Relaxed crystal structures

Sn2RuSe6 (I4/mmm), relaxed in r2SCAN+rVV10:
{"group": "I4/mmm", "cell": {"a": 4.1, "c": 24.767}, "sites": [["Sn", "4e", 0, 0, 0.3094], ["Ru", "2a", 0, 0, 0], ["Se", "4e", 0, 0, 0.1979], ["Se", "8g", 0, 0.5, 0.064]]}

Sn2RuSe6 (C2/m), relaxed in r2SCAN+rVV10:
{"group": "C2/m", "cell": {"a": 17.135, "b": 3.943, "c": 6.27, "beta": 93.12}, "sites": [["Ru", "2a", 0, 0, 0], ["Sn", "4i", 0.6568, 0, 0.5744], ["Se", "4i", 0.0532, 0, 0.373], ["Se", "4i", 0.5866, 0, 0.9395], ["Se", "4i", 0.2473, 0, 0.7553]]}

Sn2RuSe6 (C2/m), relaxed in r2SCAN+rVV10:
{"group": "C2/m", "cell": {"a": 19.645, "b": 3.649, "c": 6.182, "beta": 79.36}, "sites": [["Ru", "2a", 0, 0, 0], ["Sn", "4i", 0.1649, 0, 0.5576], ["Se", "4i", 0.0431, 0, 0.3464], ["Se", "4i", 0.588, 0, 0.8809], ["Se", "4i", 0.283, 0, -0.2547]]}

Sn2RuSe6 (C2/m), no spin, relaxed in r2SCAN+rVV10:
{"group": "C2/m", "cell": {"a": 19.626, "b": 3.648, "c": 6.19, "beta": 79.24}, "sites": [["Ru", "2a", 0, 0, 0], ["Sn", "4i", 0.1648, 0, 0.5566], ["Se", "4i", 0.043, 0, 0.3459], ["Se", "4i", 0.5883, 0, 0.8815], ["Se", "4i", 0.2824, 0, 0.7456]]}

Sn2RuSe6 (R-3), relaxed in r2SCAN+rVV10:
{"group": "R-3", "cell": {"a": 8.613, "c": 10.585}, "sites": [["Ru", "3a", 0, 0, 0], ["Sn", "6c", 0, 0, 0.3259], ["Se", "18f", 0.2329, 0.0076, 0.1443]]}

SnSe2 (Pa-3), no spin, relaxed in r2SCAN+rVV10:
{"group": "Pa-3", "cell": {"a": 7.037}, "sites": [["Sn", "4a", 0, 0, 0], ["Se", "8c", 0.4021, 0.4021, 0.4021]]}

Sn2RuSe6 (P21/m), relaxed in r2SCAN+rVV10:
{"group": "P2_1/m", "cell": {"a": 18.965, "b": 3.738, "c": 6.14, "beta": 89.47}, "sites": [["Ru", "2e", 0.0593, 0.25, 0.0059], ["Sn", "2e", 0.2376, 0.75, 1.0189], ["Sn", "2e", 0.4119, 0.25, 1.0017], ["Se", "2e", 0.0281, 0.75, 0.2637], ["Se", "2e", 0.1185, 0.75, 0.792], ["Se", "2e", 0.172, 0.25, 0.2592], ["Se", "2e", 0.2946, 0.25, 0.7522], ["Se", "2e", 0.3539, 0.75, 0.2666], ["Se", "2e", 0.4713, 0.75, 0.7437]]}

Sn2RuSe6 (P3m1), relaxed in r2SCAN+rVV10:
{"group": "P3m1", "cell": {"a": 11.099, "c": 6.11}, "sites": [["Ru", "3d", 0.0892, -0.0892, 0.5], ["Sn", "3d", 0.4454, -0.4454, 0.4901], ["Sn", "3d", 0.7776, -0.7776, 0.4623], ["Se", "1a", 0, 0, 0.7804], ["Se", "1b", "1/3", "2/3", 0.7551], ["Se", "1c", "2/3", "1/3", 0.7278], ["Se", "6e", 0.3136, -0.0008, 0.7226], ["Se", "3d", 0.8978, -0.8978, 0.2373], ["Se", "3d", 0.2062, -0.2062, 0.2534], ["Se", "3d", 0.5526, -0.5526, 0.2034]]}

Sn2RuSe6 (C2/m), relaxed in r2SCAN+rVV10:
{"group": "C2/m", "cell": {"a": 126.371, "b": 3.824, "c": 6.061, "beta": 91.11}, "sites": [["Ru", "2a", 0, 0, 0], ["Ru", "4i", 0.519, 0, 0.507], ["Ru", "4i", 0.0383, 0, 0.014], ["Ru", "4i", 0.5568, 0, 0.5208], ["Sn", "4i", 0.079, 0, 0.0637], ["Sn", "4i", 0.6053, 0, 0.9747], ["Sn", "4i", 0.1316, 0, 0.96], ["Sn", "4i", 0.6579, 0, 0.9624], ["Sn", "4i", 0.1842, 0, 0.9712], ["Sn", "4i", 0.7105, 0, 0.9821], ["Sn", "4i", 0.2368, 0, 0.9939], ["Se", "4i", 0.008, 0, 0.6301], ["Se", "4i", 0.511, 0, 0.1313], ["Se", "4i", 0.5271, 0, 0.8835], ["Se", "4i", 0.03, 0, 0.385], ["Se", "4i", 0.046, 0, 0.6415], ["Se", "4i", 0.5493, 0, 0.1492], ["Se", "4i", 0.5653, 0, 0.8852], ["Se", "4i", 0.0689, 0, 0.4411], ["Se", "4i", 0.59, 0, 0.2725], ["Se", "4i", 0.0944, 0, 0.7456], ["Se", "4i", 0.1148, 0, 0.2267], ["Se", "4i", 0.6222, 0, 0.703], ["Se", "4i", 0.6406, 0, 0.2182], ["Se", "4i", 0.1489, 0, 0.7015], ["Se", "4i", 0.1667, 0, 0.2237], ["Se", "4i", 0.6754, 0, 0.7089], ["Se", "4i", 0.693, 0, 0.2335], ["Se", "4i", 0.2017, 0, 0.7194], ["Se", "4i", 0.2193, 0, 0.2448], ["Se", "4i", 0.7281, 0, 0.7311], ["Se", "4i", 0.7456, 0, 0.2568]]}

Sn2RuSe6 (C2/m), no spin, relaxed in r2SCAN+rVV10:
{"group": "C2/m", "cell": {"a": 18.942, "b": 3.751, "c": 6.291, "beta": 104.36}, "sites": [["Ru", "2a", 0, 0, 0], ["Sn", "4i", 0.6681, 0, 0.3232], ["Se", "4i", 0.0695, 0, 0.3854], ["Se", "4i", 0.5775, 0, 0.918], ["Se", "4i", 0.2616, 0, 0.2464]]}

RuSe2 (P21/m), no spin, relaxed in r2SCAN+rVV10:
{"group": "P2_1/m", "cell": {"a": 5.781, "b": 3.577, "c": 5.849, "beta": 89.44}, "sites": [["Ru", "2e", 0.1992, 0.25, 0], ["Se", "2e", 0.0973, 0.75, 0.2772], ["Se", "2e", 0.4142, 0.75, 0.7867]]}

Sn2RuSe6 (Pm), relaxed in r2SCAN+rVV10:
{"group": "Pm", "cell": {"a": 72.5, "b": 3.82, "c": 6.052, "beta": 92.48}, "sites": [["Ru", "1a", 0, 0, 0], ["Ru", "1b", 0.0334, 0.5, 0.5173], ["Ru", "1a", 0.0664, 0, 0.0349], ["Ru", "1b", 0.1002, 0.5, 0.553], ["Ru", "1a", 0.1325, 0, 0.0705], ["Ru", "1b", -0.0331, 0.5, -0.5169], ["Ru", "1a", -0.0669, 0, -0.0342], ["Ru", "1b", -0.0992, 0.5, -0.5464], ["Sn", "1b", 0.1712, 0.5, 0.5567], ["Sn", "1a", 0.2172, 0, 0.678], ["Sn", "1b", 0.263, 0.5, 0.725], ["Sn", "1a", 0.3089, 0, 0.7566], ["Sn", "1b", 0.3549, 0.5, 0.7823], ["Sn", "1a", 0.4008, 0, 0.8063], ["Sn", "1b", 0.4468, 0.5, 0.8297], ["Sn", "1a", 0.4927, 0, 0.8529], ["Sn", "1a", -0.1408, 0, -0.7866], ["Sn", "1b", -0.1858, 0.5, -0.9285], ["Sn", "1a", -0.2317, 0, -0.9912], ["Sn", "1b", -0.2776, 0.5, -0.0258], ["Sn", "1a", -0.3235, 0, -0.0528], ["Sn", "1b", -0.3694, 0.5, -0.0772], ["Sn", "1a", -0.4154, 0, -0.1008], ["Sn", "1b", -0.4613, 0.5, -0.124], ["Se", "1a", 0.014, 0, 0.6339], ["Se", "1b", 0.0193, 0.5, 0.1367], ["Se", "1b", 0.0473, 0.5, 0.8974], ["Se", "1a", 0.0526, 0, 0.4002], ["Se", "1a", 0.0806, 0, 0.6688], ["Se", "1b", 0.0858, 0.5, 0.1712], ["Se", "1b", 0.1136, 0.5, 0.9356], ["Se", "1a", 0.1193, 0, 0.4321], ["Se", "1a", 0.1473, 0, 0.7168], ["Se", "1b", 0.1536, 0.5, 0.1657], ["Se", "1a", 0.1904, 0, 0.3611], ["Se", "1b", 0.1983, 0.5, 0.8943], ["Se", "1b", 0.2337, 0.5, 0.4371], ["Se", "1a", 0.2467, 0, 0.9709], ["Se", "1a", 0.2788, 0, 0.478], ["Se", "1b", 0.2933, 0.5, 0.0062], ["Se", "1b", 0.3244, 0.5, 0.5065], ["Se", "1a", 0.3395, 0, 0.0333], ["Se", "1a", 0.3703, 0, 0.5313], ["Se", "1b", 0.3855, 0.5, 0.0577], ["Se", "1b", 0.4162, 0.5, 0.555], ["Se", "1a", 0.4315, 0, 0.0812], ["Se", "1a", 0.4621, 0, 0.5782], ["Se", "1b", 0.4774, 0.5, 0.1044], ["Se", "1b", 0.508, 0.5, 0.6014], ["Se", "1a", -0.0139, 0, -0.6341], ["Se", "1b", -0.0193, 0.5, -0.1373], ["Se", "1b", -0.0472, 0.5, -0.8973], ["Se", "1a", -0.0525, 0, -0.4028], ["Se", "1a", -0.0805, 0, -0.6684], ["Se", "1b", -0.0854, 0.5, -0.1747], ["Se", "1b", -0.1151, 0.5, -0.9134], ["Se", "1a", -0.1188, 0, -0.4262], ["Se", "1b", -0.1603, 0.5, -0.5964], ["Se", "1a", -0.1662, 0, -0.1365], ["Se", "1a", -0.2029, 0, -0.6966], ["Se", "1b", -0.2148, 0.5, -0.2312], ["Se", "1b", -0.2475, 0.5, -0.7456], ["Se", "1a", -0.2618, 0, -0.2746], ["Se", "1a", -0.2931, 0, -0.7764], ["Se", "1b", -0.308, 0.5, -0.3035], ["Se", "1b", -0.3389, 0.5, -0.802], ["Se", "1a", -0.3541, 0, -0.3285], ["Se", "1a", -0.3848, 0, -0.8259], ["Se", "1b", -0.4001, 0.5, -0.3522], ["Se", "1b", -0.4307, 0.5, -0.8493], ["Se", "1a", -0.446, 0, -0.3755], ["Se", "1a", -0.4766, 0, -0.8725]]}

Sn2RuSe6 (P21/m), relaxed in r2SCAN:
{"group": "P2_1/m", "cell": {"a": 19.027, "b": 3.748, "c": 6.461, "beta": 89.63}, "sites": [["Ru", "2e", 0.0592, 0.25, 0.0039], ["Sn", "2e", 0.2377, 0.75, 0.01], ["Sn", "2e", 0.412, 0.25, 0], ["Se", "2e", 0.0289, 0.75, 0.2496], ["Se", "2e", 0.1175, 0.75, 0.798], ["Se", "2e", 0.1731, 0.25, 0.2395], ["Se", "2e", 0.2954, 0.25, 0.7586], ["Se", "2e", 0.3535, 0.75, 0.2499], ["Se", "2e", 0.4715, 0.75, 0.7555]]}

Sn2RuSe6 (C2/m), relaxed in r2SCAN+rVV10:
{"group": "C2/m", "cell": {"a": 20.048, "b": 3.74, "c": 25.505, "beta": 113.55}, "sites": [["Sn", "4i", 0.011, 0, 0.1354], ["Sn", "4i", 0.3143, 0, 0.7735], ["Sn", "4i", 0.337, 0, 0.0455], ["Sn", "4i", 0.3593, 0, 0.3165], ["Ru", "4i", 0.0383, 0, 0.4042], ["Ru", "4i", 0.3423, 0, 0.5395], ["Se", "4i", 0.058, 0, 0.7027], ["Se", "4i", 0.081, 0, 0.9768], ["Se", "4i", 0.1034, 0, 0.248], ["Se", "4i", 0.1123, 0, 0.5036], ["Se", "4i", 0.223, 0, 0.6603], ["Se", "4i", 0.2318, 0, 0.4438], ["Se", "4i", 0.2451, 0, 0.9328], ["Se", "4i", 0.2677, 0, 0.2045], ["Se", "4i", 0.4064, 0, 0.886], ["Se", "4i", 0.4135, 0, 0.6377], ["Se", "4i", 0.4294, 0, 0.158], ["Se", "4i", 0.465, 0, 0.4221]]}
